Relaxed crystal structures

Ca2MoN3 (C2/c), relaxed in r2SCAN:
{"group": "C2/c", "cell": {"a": 5.478, "b": 10.682, "c": 11.964, "beta": 96.09}, "sites": [["Ca", "8f", 0.226, 0.2042, 0.3578], ["Ca", "8f", 0.2341, 0.1139, 0.9243], ["Mo", "8f", 0.2183, 0.497, 0.8336], ["N", "4e", 0, 0.0051, 0.25], ["N", "4e", 0, 0.3741, 0.25], ["N", "8f", 0.1752, 0.3307, 0.8757], ["N", "8f", 0.2386, 0.0894, 0.5364]]}

Ca2TcN3 (C2/c), relaxed in r2SCAN:
{"group": "C2/c", "cell": {"a": 5.288, "b": 10.708, "c": 11.903, "beta": 96.07}, "sites": [["Ca", "8f", 0.2188, 0.2047, 0.3597], ["Ca", "8f", 0.236, 0.1104, 0.9227], ["Tc", "8f", 0.2134, 0.4928, 0.8319], ["N", "4e", 0, 0.01, 0.25], ["N", "4e", 0, 0.373, 0.25], ["N", "8f", 0.183, 0.3297, 0.8759], ["N", "8f", 0.2484, 0.4088, 0.4602]]}

La2TiN3 (C2/c), relaxed in r2SCAN:
{"group": "C2/c", "cell": {"a": 5.664, "b": 11.15, "c": 12.224, "beta": 93}, "sites": [["La", "8f", 0.2312, 0.1129, 0.4273], ["La", "8f", 0.2281, 0.2009, 0.852], ["Ti", "8f", 0.2204, 0.4975, 0.8319], ["N", "4e", 0, 0.6142, 0.25], ["N", "4e", 0, 0.9966, 0.25], ["N", "8f", 0.1775, 0.3334, 0.3716], ["N", "8f", 0.2159, 0.0973, 0.0408]]}
